Relaxed surfaces of Fe2Co5Al (Pbam)

Miller indices refer to the conventional cell with roughly a = 4.9 Å, b = 9.6 Å, c = 3.9 Å. A slab's termination, or an adsorbate's site, needn't be the most stable one. Unless it was free, the lattice is the bulk crystal's, which may come from another functional.

A (041) slab (12 Al, 60 Co and 24 Fe atoms, net moment 169.5 μB), relaxed in r2SCAN:
96
Lattice="4.8585 0 0 0 18.3905 0 0 0 24.3807" pbc="T T F"
Al 0.546 0.82 6.858
Al 1.883 10.015 6.858
Fe 3.573 7.756 7.146
Fe 3.715 16.951 7.146
Co 2.981 0.849 7.161
Fe 1.998 3.116 7.196
Co 0.454 5.423 7.23
Co 2.882 5.393 7.177
Co 1.12 7.689 7.158
Co 4.307 10.044 7.161
Fe 0.431 12.312 7.196
Co 1.975 14.619 7.23
Co 4.406 14.588 7.177
Co 1.309 16.884 7.158
Co 4.438 3.147 7.266
Co 2.85 12.343 7.266
Co 4.526 6.634 9.118
Al 2.105 6.653 9.141
Fe 0.401 8.937 9.107
Co 2.833 9.022 9.097
Al 0.324 15.848 9.141
Co 2.762 15.83 9.118
Fe 2.029 18.133 9.107
Co 4.454 18.217 9.097
Co 2.989 2.037 9.196
Co 0.576 2.051 9.172
Co 1.308 4.32 9.159
Fe 3.731 4.351 9.169
Co 1.853 11.246 9.172
Co 4.299 11.232 9.196
Co 1.122 13.516 9.159
Fe 3.556 13.547 9.169
Co 3.069 5.571 11.143
Co 4.219 14.766 11.143
Co 1.516 0.969 11.162
Fe 3.962 0.955 11.199
Co 4.736 3.248 11.162
Al 2.314 3.282 11.221
Fe 0.612 5.563 11.163
Co 3.988 7.85 11.16
Co 1.543 7.85 11.198
Co 0.913 10.164 11.162
Fe 3.325 10.15 11.199
Co 2.551 12.444 11.162
Al 0.116 12.478 11.221
Fe 1.817 14.758 11.163
Co 0.887 17.046 11.198
Co 3.299 17.045 11.16
Fe 0.896 2.206 13.182
Co 3.342 2.192 13.219
Co 1.559 4.507 13.221
Co 3.972 4.506 13.183
Co 0.639 6.786 13.238
Fe 3.042 6.793 13.218
Co 2.307 9.108 13.219
Al 4.743 9.074 13.16
Fe 1.533 11.402 13.182
Co 3.945 11.388 13.219
Co 0.87 13.702 13.221
Co 3.316 13.701 13.183
Co 1.79 15.981 13.238
Fe 4.246 15.989 13.218
Co 0.122 18.303 13.219
Al 2.545 18.269 13.16
Co 1.869 1.124 15.185
Co 4.283 1.111 15.208
Al 4.535 5.704 15.239
Fe 1.302 8.005 15.211
Co 3.737 8.036 15.222
Co 0.56 10.32 15.185
Co 3.005 10.306 15.208
Al 2.753 14.899 15.239
Fe 1.127 17.2 15.211
Co 3.551 17.231 15.222
Co 0.404 3.334 15.284
Fe 2.83 3.419 15.273
Co 2.097 5.722 15.263
Co 2.025 12.53 15.284
Fe 4.458 12.614 15.273
Co 0.332 14.917 15.263
Co 0.421 0.014 17.114
Co 2.009 9.209 17.114
Fe 2.86 0.045 17.185
Co 1.878 2.313 17.22
Fe 1.144 4.6 17.235
Co 3.549 4.667 17.222
Co 2.884 6.933 17.151
Co 0.452 6.964 17.204
Fe 4.427 9.24 17.185
Co 0.551 11.508 17.22
Fe 1.285 13.796 17.235
Co 3.738 13.863 17.222
Co 4.404 16.128 17.151
Co 1.977 16.159 17.204
Al 4.312 2.342 17.522
Al 2.976 11.537 17.522

A (201) slab (10 Al, 50 Co and 20 Fe atoms, net moment 141.5 μB), relaxed in r2SCAN:
80
Lattice="9.243 0 0 0 9.534 0 0 0 23.6" pbc="T T F"
Co 0.581 2.336 7.257
Co 5.203 2.431 7.257
Fe 3.059 1.118 7.436
Co 7.671 1.201 7.402
Co 3.049 3.566 7.402
Fe 7.68 3.649 7.436
Al 0.88 4.844 7.528
Al 5.501 9.457 7.528
Co 0.873 0.033 7.687
Co 5.494 4.734 7.687
Fe 3.349 5.876 7.972
Co 7.974 5.995 8.033
Co 3.352 8.307 8.033
Fe 7.971 8.425 7.972
Co 5.834 7.058 8.289
Co 1.213 7.243 8.289
Co 1.852 2.391 9.165
Co 6.474 2.376 9.165
Co 4.332 1.159 9.444
Fe 8.885 1.169 9.429
Fe 4.263 3.598 9.429
Co 8.953 3.608 9.444
Co 6.759 0.003 9.711
Co 2.137 4.764 9.711
Al 6.77 4.771 9.747
Al 2.149 9.53 9.747
Fe 0.023 5.934 10.038
Co 4.615 5.941 10.001
Fe 4.644 8.367 10.038
Co 9.236 8.36 10.001
Co 2.484 7.118 10.306
Co 7.105 7.184 10.306
Co 3.091 2.345 11.238
Co 7.712 2.422 11.238
Co 0.947 1.168 11.511
Fe 5.577 1.171 11.499
Fe 0.956 3.596 11.499
Co 5.568 3.6 11.511
Co 3.435 0 11.8
Al 8.057 0 11.8
Al 3.435 4.767 11.8
Co 8.057 4.767 11.8
Co 1.303 5.935 12.089
Fe 5.915 5.938 12.101
Fe 1.293 8.363 12.101
Co 5.924 8.367 12.089
Co 8.402 7.112 12.362
Co 3.78 7.189 12.362
Co 4.387 2.417 13.294
Co 9.008 2.351 13.294
Fe 2.226 1.167 13.562
Co 6.878 1.174 13.599
Co 2.256 3.593 13.599
Fe 6.848 3.6 13.562
Al 4.722 0.004 13.853
Al 0.101 4.763 13.853
Co 4.733 4.77 13.889
Co 0.112 9.531 13.889
Fe 2.608 5.936 14.171
Co 7.16 5.926 14.156
Co 2.539 8.375 14.156
Fe 7.229 8.365 14.171
Co 5.019 7.143 14.435
Co 0.397 7.158 14.435
Co 5.658 2.291 15.311
Co 1.037 2.476 15.311
Fe 8.143 1.109 15.628
Co 3.518 1.227 15.567
Co 8.14 3.54 15.567
Fe 3.521 3.658 15.628
Co 1.377 4.8 15.913
Co 5.998 9.501 15.913
Al 1.37 0.077 16.072
Al 5.991 4.69 16.072
Fe 8.433 5.885 16.164
Co 3.821 5.968 16.198
Co 8.443 8.333 16.198
Fe 3.812 8.416 16.164
Co 1.668 7.103 16.343
Co 6.29 7.198 16.343

A (010) slab (4 Al, 20 Co and 8 Fe atoms, net moment 56.6 μB), relaxed in r2SCAN with the first 16 atoms held:
32
Lattice="3.9315 0 0 0 4.8585 0 0 0 32.0391" pbc="T T F"
Al 1.966 0 11.837
Co 1.966 2.429 11.837
Fe 0 1.575 13.007
Co 0 3.98 13.006
Co 1.966 0.702 14.25
Co 1.966 3.131 14.191
Co 0 1.55 15.435
Fe 0 4.005 15.434
Co 1.966 0 16.604
Al 1.966 2.429 16.604
Fe 0 0.854 17.774
Co 0 3.308 17.773
Co 1.966 1.728 19.017
Co 1.966 4.157 18.958
Co 0 0.879 20.202
Fe 0 3.283 20.201
Al 1.966 2.417 7.1
Co 1.966 0.002 7.243
Fe 0 0.971 8.21
Co 0 3.408 8.202
Co 1.966 4.173 9.438
Co 1.966 1.762 9.499
Co 0 0.87 10.65
Fe 0 3.279 10.651
Al 1.966 0.01 21.369
Co 1.966 2.445 21.401
Fe 0 1.573 22.504
Co 0 4.003 22.577
Co 1.966 0.775 23.791
Co 1.966 3.215 23.778
Co 0 2.33 24.688
Fe 0 4.736 24.824

A (031) slab (10 Al, 50 Co and 20 Fe atoms, net moment 141.3 μB), relaxed in r2SCAN with the first 29 atoms held:
80
Lattice="4.8585 0 0 0 15.1661 0 0 0 26.229" pbc="T T F"
Fe 0.854 3.671 11.092
Co 3.308 3.671 11.091
Co 0 1.407 11.418
Al 2.429 1.407 11.418
Co 1.55 14.31 11.744
Fe 4.005 14.309 11.744
Co 3.131 11.999 12.013
Co 0.702 12.036 12.058
Fe 1.575 9.726 12.328
Co 3.98 9.725 12.327
Al 0 7.461 12.654
Co 2.429 7.461 12.654
Co 0.879 5.198 12.98
Fe 3.283 5.197 12.979
Co 4.157 2.887 13.249
Co 1.728 2.924 13.294
Fe 0.854 0.614 13.564
Co 3.308 0.613 13.563
Co 0 13.516 13.889
Al 2.429 13.516 13.889
Co 1.55 11.252 14.216
Fe 4.005 11.251 14.215
Co 3.131 8.942 14.485
Co 0.702 8.978 14.53
Fe 1.575 6.668 14.799
Co 3.98 6.668 14.798
Al 0 4.404 15.125
Co 2.429 4.404 15.125
Fe 3.283 2.14 15.451
Co 3.073 2.77 7.183
Co 0.659 2.89 7.312
Fe 1.61 0.635 7.453
Co 4.05 0.681 7.459
Al 0.081 13.538 7.56
Co 2.508 13.599 7.788
Co 0.959 11.27 8.063
Fe 3.366 11.336 8.06
Co 1.766 9.091 8.439
Co 4.202 9.052 8.395
Fe 0.314 6.816 8.69
Al 2.331 4.483 8.812
Co 2.729 6.91 8.764
Co 4.749 4.449 8.905
Co 1.527 2.183 9.303
Fe 3.957 2.181 9.287
Co 3.117 15.033 9.565
Co 0.69 15.062 9.59
Fe 1.624 12.772 9.839
Co 4.046 12.792 9.836
Al 0.066 10.531 10.202
Co 2.499 10.519 10.175
Co 0.954 8.238 10.497
Fe 3.379 8.258 10.53
Co 4.166 5.932 10.79
Co 1.726 5.952 10.812
Co 0.861 2.136 15.468
Co 1.724 15.031 15.733
Co 4.156 15.035 15.714
Fe 0.93 12.729 16.022
Co 3.371 12.742 16.041
Al 2.5 10.45 16.34
Co 0.078 10.461 16.367
Co 1.651 8.184 16.707
Fe 4.105 8.195 16.705
Co 0.666 5.92 16.944
Co 3.131 5.912 16.935
Fe 1.479 3.599 17.289
Co 3.899 3.608 17.281
Co 2.464 1.385 17.54
Al 0.04 1.421 17.742
Co 0.244 14.128 17.791
Fe 2.679 14.164 17.823
Co 1.762 11.94 18.147
Co 4.197 11.919 18.096
Fe 0.954 9.638 18.497
Co 3.419 9.754 18.467
Co 0.147 7.355 18.781
Co 2.111 5.23 18.853
Fe 4.599 4.966 19.02
Al 2.573 7.562 18.995

A (001) slab (6 Al, 30 Co and 12 Fe atoms, net moment 85.5 μB), relaxed in r2SCAN with the first 16 atoms held:
48
Lattice="4.8585 0 0 0 9.534 0 0 0 23.9688" pbc="T T F"
Co 0 0 11.002
Al 2.429 0 11.002
Co 1.728 2.413 11.002
Co 4.157 2.354 11.002
Al 0 4.767 11.002
Co 2.429 4.767 11.002
Co 3.131 7.121 11.002
Co 0.702 7.18 11.002
Fe 0.854 1.17 12.967
Co 3.308 1.169 12.967
Co 0.879 3.598 12.967
Fe 3.283 3.597 12.967
Fe 1.575 5.937 12.967
Co 3.98 5.936 12.967
Co 1.55 8.365 12.967
Fe 4.005 8.364 12.967
Al 2.429 0 6.941
Al 0 4.767 6.941
Co 0 0 7.059
Co 2.429 4.767 7.059
Co 4.071 2.31 7.172
Co 1.641 2.457 7.172
Co 3.217 7.077 7.172
Co 0.788 7.224 7.172
Fe 0.83 1.16 9.04
Co 3.269 1.156 9.014
Co 0.839 3.611 9.014
Fe 3.26 3.607 9.04
Fe 1.599 5.927 9.04
Co 4.019 5.923 9.014
Co 1.59 8.378 9.014
Fe 4.028 8.374 9.04
Co 0 0 14.93
Al 2.429 0 14.937
Co 1.721 2.402 14.943
Co 4.15 2.365 14.943
Al 0 4.767 14.937
Co 2.429 4.767 14.93
Co 3.138 7.132 14.943
Co 0.708 7.169 14.943
Fe 0.81 1.167 16.827
Fe 3.239 3.6 16.827
Fe 1.62 5.934 16.827
Fe 4.049 8.367 16.827
Co 3.262 1.146 16.93
Co 0.833 3.621 16.93
Co 4.026 5.913 16.93
Co 1.597 8.388 16.93
